Relaxed structures from a DFT study of an O vacancy in a stack of amorphous Al2O3 between Mo(110) electrodes with 6.2 more O per nm²

They can include metastable forms and reference structures, such as a clean host or a free molecule. Learned potentials proposed many of the starting structures, and made any amorphous part.

A periodic cell (Al66Mo80O113), relaxed in HSE06:
259
Lattice="10.3305 0 0 -0.961 10.8722 0 -0.2995 -0.2662 28.168" pbc="T T T"
Mo 4.313 1.601 0.036
Mo 1.668 2.396 0.002
Mo 9.445 2.918 0.045
Mo 8.832 5.742 0.045
Mo 1.013 7.717 0.031
Mo 6.83 0.985 0.072
Mo 6.58 3.767 0.106
Mo 4.15 4.449 0.056
Mo 1.049 5.196 0.08
Mo 3.684 7.156 0.126
Mo 0.826 10.57 0.141
Mo 3.432 9.863 0.204
Mo 7.307 10.116 2.148
Mo 2.945 0.673 2.231
Mo 0.305 1.344 2.248
Mo 7.971 1.951 2.223
Mo 2.716 3.364 2.165
Mo 0.035 4.018 2.247
Mo 7.721 4.719 2.197
Mo 2.467 6.072 2.196
Mo -0.179 6.824 2.22
Mo 7.497 7.456 2.197
Mo 4.877 8.083 2.217
Mo 2.211 8.808 2.24
Mo -0.405 9.514 2.151
Mo 5.339 2.64 2.268
Mo 5.101 5.388 2.275
Mo 4.65 10.773 2.253
Mo 9.431 0.321 4.41
Mo 4.169 1.669 4.441
Mo 1.512 2.359 4.447
Mo 9.193 3.055 4.439
Mo 3.917 4.399 4.436
Mo 1.273 5.098 4.431
Mo 6.326 6.426 4.419
Mo 3.668 7.131 4.441
Mo 1.027 7.804 4.401
Mo 8.697 8.485 4.435
Mo 0.781 10.501 4.43
Mo 6.842 0.993 4.461
Mo 6.566 3.69 4.457
Mo 8.952 5.754 4.455
Mo 6.072 9.162 4.455
Mo 3.453 9.83 4.453
Mo 0.305 1.339 6.648
Mo 2.715 3.365 6.626
Mo 7.731 4.738 6.648
Mo 5.1 5.396 6.618
Mo 2.454 6.073 6.637
Mo 7.51 7.501 6.601
Mo -0.417 9.511 6.582
Mo 2.983 0.639 6.694
Mo 8 1.973 6.687
Mo 5.394 2.659 6.66
Mo 0.05 4.041 6.687
Mo -0.195 6.778 6.669
Mo 4.891 8.104 6.689
Mo 2.244 8.797 6.684
Mo 7.271 10.18 6.724
Mo 4.673 10.786 6.756
Mo 8.869 5.838 8.707
Mo 9.643 0.342 8.842
Mo 4.177 1.618 8.809
Mo 9.233 3.224 8.84
Mo 3.939 4.269 8.804
Mo 1.341 5.08 8.822
Mo 6.199 6.247 8.773
Mo 1.012 7.913 8.752
Mo 8.868 8.586 8.825
Mo 0.873 10.508 8.84
Mo 1.585 2.325 8.863
Mo 6.64 3.595 8.853
Mo 6.079 8.865 8.915
Mo 3.571 9.714 8.928
Mo 3.624 7.128 9.008
Mo 6.845 1.086 9.09
O -0.333 4.79 10.003
O 7.41 7.569 10.018
O 6.996 10.46 10.148
O 5.006 0.376 10.218
O 2.626 1.091 10.154
O -0.042 2.113 10.231
O 2.322 3.833 10.19
O 4.599 5.726 10.181
O 1.74 6.657 10.198
O 4.52 8.527 10.482
O 6.537 4.314 10.886
Al 0.253 6.778 11.339
O 7.247 1.596 11.488
Al 3.699 0.454 11.563
Al 2.73 3.345 11.797
Al 5.281 5.235 11.774
Al 7.573 7.373 11.772
Al 8.124 0.117 11.874
Al -0.099 2.274 12
Al 7.312 3.22 12.003
O 8.928 6.318 11.995
O 3.984 2.15 12.127
O 0.451 8.363 12.155
O 9.842 0.56 12.281
O 5.899 6.876 12.259
Al 4.585 8.234 12.347
O 8.017 9.015 12.315
O 1.291 10.615 12.414
O 9 3.485 12.485
Al -0.396 9.94 12.515
O 3.644 4.719 12.562
O 0.862 5.649 12.62
O 3.674 10.018 12.6
O 3.033 7.447 12.718
O 1.379 2.873 12.847
Al 2.007 8.981 12.874
O 6.041 3.932 13.25
Al 9.553 5.051 13.265
Al 2.456 5.896 13.314
Al 4.68 2.74 13.641
O 6.539 10.637 13.561
Al 7.757 9.451 14.043
O 5.03 8.668 14.115
Al 4.755 10.528 14.061
O 5.59 1.439 14.3
O 8.115 5.555 14.298
O -0.838 9.739 14.317
O 1.717 8.799 14.591
Al 1.723 3.385 14.682
O 3.363 2.609 14.824
O 0.039 4.295 14.753
Al 6.749 4.503 14.831
O 2.244 5.22 14.947
O 7.369 8.105 15.051
O 7.975 3.233 15.32
O -0.2 7.083 15.416
Al 8.39 6.757 15.517
Al 0.147 8.855 15.547
O 5.869 5.98 15.605
Al 5.595 7.819 15.601
O 3.712 10.56 15.584
Al 4.673 1.544 15.941
Al 2.82 9.13 15.922
O 5.553 3.522 16.025
Al 0.794 5.701 16.048
O 0.96 2.561 16.127
Al 9.579 3.334 16.175
O 3.917 7.829 16.366
Al 7.079 2.777 16.776
O 1.38 9.349 16.9
O 9.245 9.173 17.04
O 6.166 1.269 17.092
O -0.469 4.848 17.135
O 6.351 9.29 17.06
Al 5.568 5.071 17.178
O 8.042 6.811 17.238
O 3.511 1.455 17.408
O 1.736 6.467 17.41
Al 1.774 1.865 17.505
O 8.687 2.266 17.465
O 7.152 4.39 17.699
Al 7.775 8.49 17.701
Al 3.582 6.798 17.779
O 3.886 4.917 17.919
Al 5.692 10.656 17.94
O 5.441 6.721 18.115
Al 0.19 9.801 18.072
O 0.925 0.596 18.244
Al 8.624 5.494 18.324
O 4.206 10.051 18.673
Al 4.125 0.615 18.852
O 1.836 3 18.9
Al 1.181 6.874 19.05
Al 8.286 2.171 19.165
Al 2.999 4.256 19.268
O 2.931 7.708 19.258
O 7.591 0.497 19.366
O -0.506 6.515 19.392
O 7.554 8.239 19.499
Al 6.284 6.892 19.634
O 0.241 8.822 19.583
O 2.076 10.496 19.838
O 9.481 3.234 19.899
O 7.558 5.702 19.876
O 5.099 1.388 20.034
O 2.084 5.58 20.032
O 7.022 3.034 20.071
Al 0.722 2.593 20.206
Al 3.33 9.218 20.197
Al 9.119 7.906 20.469
O 3.843 3.579 20.674
O 0.537 0.958 20.827
O 4.95 6.657 20.767
Al 0.572 10.318 20.814
Al 6.467 0.412 20.861
Al 5.481 2.881 20.997
Al 7.711 4.376 20.987
Al 3.177 6.597 21.02
O 4.664 9.733 21.296
O -1.031 9.563 21.481
O 2.619 8.133 21.698
O 1.246 3.407 21.759
Al 9.525 0.33 21.92
O 6.146 4.458 21.93
O 6.875 10.532 21.984
O 6.166 1.676 22.16
O 9.055 7.353 22.232
O 8.947 2.006 22.29
Al 2.946 3.762 22.254
O 8.933 4.617 22.262
O 3.465 5.474 22.425
O 1.433 10.374 22.357
Al 5.3 5.947 22.486
Al 5.795 9.239 22.614
Al -0.282 3.332 22.67
O 6.166 7.531 22.774
Al 7.482 1.958 23.245
O 3.557 2.36 23.186
Al -1.017 9.014 23.24
Al 8.932 6.004 23.34
Al 2.12 8.747 23.325
O -0.101 0.071 23.546
Al 3.079 0.633 23.476
O 0.474 8.49 23.974
O 3.036 10.113 24.139
O 0.16 2.955 24.314
O 7.294 3.261 24.391
O 0.012 5.736 24.362
O 5.126 5.829 24.36
O 7.57 6.05 24.422
O 7.966 8.892 24.415
O 5.518 9.221 24.418
O 7.402 0.818 24.57
O 2.509 7.32 24.57
Al 6.643 7.618 24.635
Al 0.446 1.217 24.808
O 2.521 4.328 24.761
O 2.207 1.265 24.892
Al 6.432 4.687 25.021
Al 3.456 5.891 25.05
Al 3.375 2.774 25.142
Al 0.738 7.219 25.244
Al 0.776 4.402 25.332
Al 7.457 10.411 25.26
O 5.086 3.272 25.363
Al 4.249 9.979 25.404
Al 6.388 2.025 25.546
O 9.818 0.389 26.017
O 5.255 0.73 26.161
O 1.284 5.919 26.472
O 6.649 7.634 26.532
O -0.329 8.015 26.533
O 4.108 5.733 26.747
O 4.094 8.846 26.732
O 0.379 3.396 26.802
O 6.95 4.869 26.793
O 6.715 10.315 26.926
O 7.341 2.268 27.029
O 3.008 2.666 26.954
Mo 8.4 7.842 27.925
Mo 5.916 6.234 27.992
Mo 9.359 0.236 28.083
Mo 5.768 8.81 28.072
